Relaxed structures: P63mc ZnO(11-20) on C2/c BiO2(100)

1 cell of ZnO(11-20) on 1 of BiO2(100), with [0001] along [010]; the film is strained by −0.6% and −0.7% in the plane and +0.8% along its normal. The learned potential PET-MAD placed the film on the substrate, for up to three pairs of terminations. DFT then relaxed up to 6 Å on each side of the interface, with the rest of the substrate held and the rest of the film rigid, and the same atoms of each slab alone.

The interface (16 Bi, 60 O and 28 Zn atoms), relaxed in r2SCAN+rVV10:
104
Lattice="5.1653 0 0 0 5.5623 0 0 0 60.48" pbc="T T F"
Bi 3.697 1.939 7.776
O 4.634 3.796 8.245
O 0.402 1.126 8.307
O 2.357 3.048 9.272
O 3.01 0.514 9.389
Bi 3.931 4.289 10.101
Bi 1.235 1.476 10.151
O 4.843 2.612 11.036
O 0.382 5.327 10.992
O 3.03 4.745 11.91
O 2.124 1.957 11.965
Bi 3.802 1.066 13.045
Bi 1.363 3.847 13.045
O 2.144 0.163 14.141
O 3.021 2.945 14.141
O 0.334 2.335 15.114
O 4.831 5.116 15.114
Bi 1.291 0.657 15.974
Bi 3.874 3.438 15.974
O 2.917 1.76 16.833
O 2.249 4.541 16.833
O 0.438 1.15 17.807
O 4.727 3.931 17.807
Bi 3.946 0.247 18.903
Bi 1.22 3.028 18.903
O 4.727 2.126 19.999
O 0.438 4.907 19.999
O 2.249 1.516 20.973
O 2.917 4.297 20.973
Bi 3.874 2.619 21.832
Bi 1.291 5.4 21.832
O 4.831 0.941 22.692
O 0.334 3.722 22.692
O 2.144 0.331 23.666
O 3.021 3.112 23.666
Bi 1.363 2.209 24.762
Bi 3.802 4.991 24.762
O 3.089 1.347 25.794
O 2.127 4.092 25.866
O 0.377 0.677 26.858
O 4.809 3.494 26.874
Bi 3.926 1.772 27.651
Bi 1.28 4.545 27.727
O 2.918 0.11 28.41
O 2.15 2.74 28.391
O 4.684 2.058 29.581
O 0.648 4.945 29.694
Bi 1.526 1.398 30.082
Zn 4.024 2.809 31.463
Zn 1.383 4.405 31.547
O 3.27 4.528 31.527
O 0.742 2.62 31.802
O 3.371 1.77 33.07
O 0.755 5.422 33.114
Zn 3.943 5.446 33.071
Zn 1.435 1.677 33.352
Zn 3.96 2.68 34.733
Zn 1.384 4.525 34.764
O 3.353 4.551 34.752
O 0.758 2.675 34.854
Zn 1.398 1.74 36.446
O 3.364 1.765 36.379
O 0.771 5.448 36.386
Zn 3.963 5.453 36.382
O 0.768 2.683 38.021
Zn 3.959 2.681 38.022
O 3.351 4.549 38.022
Zn 1.377 4.551 38.021
Zn 1.377 1.77 39.651
O 3.351 1.768 39.651
O 0.768 5.464 39.65
Zn 3.959 5.462 39.651
O 0.768 2.683 41.28
Zn 3.959 2.681 41.28
O 3.351 4.549 41.28
Zn 1.377 4.551 41.28
Zn 1.377 1.77 42.909
O 3.351 1.768 42.91
O 0.768 5.464 42.909
Zn 3.959 5.462 42.91
O 0.768 2.683 44.538
Zn 3.959 2.681 44.539
O 3.351 4.549 44.539
Zn 1.377 4.551 44.539
Zn 1.377 1.77 46.168
O 3.351 1.768 46.169
O 0.768 5.464 46.168
Zn 3.959 5.462 46.168
O 0.768 2.683 47.797
Zn 3.959 2.681 47.798
O 3.351 4.549 47.798
Zn 1.377 4.551 47.797
Zn 1.388 1.752 49.4
O 3.36 1.787 49.434
O 0.777 5.448 49.433
Zn 3.97 5.481 49.399
O 0.763 2.658 51.04
O 3.345 4.58 51.041
Zn 3.962 2.728 51.091
Zn 1.379 4.51 51.093
Zn 4.098 0.131 52.435
Zn 1.518 1.548 52.438
O 3.339 1.823 52.683
O 0.755 5.421 52.681

The strained slab of P63mc ZnO(11-20) alone (28 O and 28 Zn atoms), relaxed in r2SCAN+rVV10:
56
Lattice="5.1653 0 0 0 5.5623 0 0 0 34.56" pbc="T T F"
O 0.777 2.633 6.696
O 3.358 4.597 6.695
Zn 4.12 2.907 6.943
Zn 1.537 4.323 6.945
Zn 1.397 1.724 8.284
O 3.364 1.795 8.338
O 0.782 5.435 8.341
Zn 3.979 5.505 8.284
O 0.796 2.663 9.945
O 3.379 4.564 9.943
Zn 3.987 2.697 9.98
Zn 1.405 4.528 9.981
Zn 1.398 1.761 11.575
O 3.372 1.765 11.585
O 0.789 5.46 11.586
Zn 3.98 5.461 11.576
O 0.794 2.678 13.203
Zn 3.985 2.676 13.204
Zn 1.403 4.546 13.203
O 3.376 4.544 13.204
Zn 1.403 1.765 14.833
O 3.376 1.763 14.833
O 0.794 5.459 14.832
Zn 3.985 5.457 14.833
O 0.794 2.678 16.462
Zn 3.985 2.676 16.462
Zn 1.403 4.546 16.462
O 3.376 4.544 16.463
Zn 1.403 1.765 18.091
O 3.376 1.763 18.092
O 0.794 5.459 18.091
Zn 3.985 5.457 18.092
O 0.794 2.678 19.721
Zn 3.985 2.676 19.721
Zn 1.403 4.546 19.721
O 3.376 4.544 19.721
O 0.794 5.459 21.35
Zn 1.403 1.765 21.35
O 3.376 1.763 21.351
Zn 3.985 5.457 21.35
O 0.794 2.678 22.979
Zn 3.985 2.676 22.98
Zn 1.403 4.546 22.98
O 3.376 4.544 22.98
Zn 1.413 1.747 24.582
O 3.385 1.782 24.616
O 0.803 5.444 24.615
Zn 3.996 5.477 24.581
O 0.788 2.654 26.222
O 3.37 4.575 26.223
Zn 3.987 2.723 26.274
Zn 1.405 4.505 26.275
Zn 4.123 0.126 27.617
Zn 1.543 1.543 27.62
O 3.365 1.818 27.865
O 0.781 5.416 27.863
